Relaxed crystal structures

Ba5CdGe3 (P63/mcm), relaxed in r2SCAN:
{"group": "P6_3/mcm", "cell": {"a": 9.948, "c": 7.588}, "sites": [["Ba", "4d", "1/3", "2/3", 0], ["Ba", "6g", 0.2946, 0, 0.25], ["Ge", "6g", 0.6307, 0, 0.25], ["Cd", "2b", 0, 0, 0]]}

Cs2CdGe (P63/mmc), relaxed in r2SCAN:
{"group": "P6_3/mmc", "cell": {"a": 4.752, "c": 22.463}, "sites": [["Cs", "4f", "1/3", "2/3", 0.6319], ["Cd", "2b", 0, 0, 0.25], ["Ge", "2c", "1/3", "2/3", 0.25]]}

Cs2Li2Ge (P-3m1), relaxed in r2SCAN:
{"group": "P-3m1", "cell": {"a": 4.684, "c": 11.569}, "sites": [["Ge", "1a", 0, 0, 0], ["Li", "2d", "1/3", "2/3", 0.9749], ["Cs", "2d", "1/3", "2/3", 0.2619]]}

K2Li2Ge (P-3m1), relaxed in r2SCAN:
{"group": "P-3m1", "cell": {"a": 4.589, "c": 9.968}, "sites": [["Ge", "1a", 0, 0, 0], ["Li", "2d", "1/3", "2/3", 0.9613], ["K", "2d", "1/3", "2/3", 0.2733]]}

Cs2CdGe (P-6m2), relaxed in r2SCAN:
{"group": "P-6m2", "cell": {"a": 4.741, "c": 21.825}, "sites": [["Cs", "1a", 0, 0, 0], ["Cs", "2g", 0, 0, 0.2567], ["Cs", "1d", "1/3", "2/3", 0.5], ["Cd", "2h", "1/3", "2/3", 0.1337], ["Ge", "2i", "2/3", "1/3", 0.1375]]}

Cs3Li5Ge2 (P-3m1), relaxed in r2SCAN:
{"group": "P-3m1", "cell": {"a": 4.584, "c": 19.825}, "sites": [["Li", "1a", 0, 0, 0], ["Ge", "2d", "1/3", "2/3", 0.0955], ["Li", "2d", "1/3", "2/3", 0.9523], ["Li", "2c", 0, 0, 0.123], ["Cs", "2d", "1/3", "2/3", 0.7547], ["Cs", "1b", 0, 0, 0.5]]}
